Relaxed structures: F-43m ZnS(110) on I41/a BaWO4(001)

3 cells of ZnS(110) on 2 of BaWO4(001), with [001] along [100]; the film is strained by +4.4% and −1.5% in the plane and −1.6% along its normal. The learned potential PET-MAD placed the film on the substrate, for up to three pairs of terminations. DFT then relaxed up to 6 Å on each side of the interface, with the rest of the substrate held and the rest of the film rigid, and the same atoms of each slab alone.

The strained slab of F-43m ZnS(110) alone (30 S and 30 Zn atoms), relaxed in r2SCAN+rVV10:
60
Lattice="5.609 0 0 0 11.2181 0 0 0 30.24" pbc="T T F"
S 0.026 1.645 6.61
S 0.026 5.384 6.61
S 0.026 9.123 6.61
Zn 4.543 3.516 7.181
Zn 4.543 7.255 7.181
Zn 4.543 10.994 7.181
Zn 1.355 1.642 8.497
Zn 1.355 5.381 8.497
Zn 1.355 9.121 8.497
S 2.758 3.511 8.595
S 2.758 7.251 8.595
S 2.758 10.99 8.595
S 5.58 1.637 10.433
S 5.58 5.376 10.433
S 5.58 9.115 10.433
Zn 4.173 3.506 10.474
Zn 4.173 7.245 10.474
Zn 4.173 10.985 10.474
Zn 1.356 1.63 12.316
S 2.758 3.5 12.316
Zn 1.356 5.369 12.316
S 2.758 7.239 12.316
Zn 1.356 9.109 12.316
S 2.758 10.978 12.316
S 5.563 1.63 14.185
Zn 4.16 3.5 14.185
S 5.563 5.369 14.185
Zn 4.16 7.239 14.185
S 5.563 9.109 14.185
Zn 4.16 10.978 14.185
Zn 1.356 1.63 16.054
S 2.758 3.5 16.054
Zn 1.356 5.369 16.054
S 2.758 7.239 16.054
Zn 1.356 9.109 16.054
S 2.758 10.978 16.054
S 5.563 1.63 17.924
Zn 4.16 3.5 17.924
S 5.563 5.369 17.924
Zn 4.16 7.239 17.924
S 5.563 9.109 17.924
Zn 4.16 10.978 17.924
Zn 1.368 1.636 19.764
S 2.776 3.506 19.808
Zn 1.368 5.376 19.764
S 2.776 7.245 19.808
Zn 1.368 9.115 19.764
S 2.776 10.985 19.808
S 5.562 1.641 21.645
S 5.562 5.381 21.645
S 5.562 9.12 21.645
Zn 4.159 3.511 21.742
Zn 4.159 7.251 21.742
Zn 4.159 10.99 21.742
Zn 1.737 1.646 23.059
Zn 1.737 5.385 23.059
Zn 1.737 9.124 23.059
S 2.83 3.514 23.63
S 2.83 7.254 23.63
S 2.83 10.993 23.63
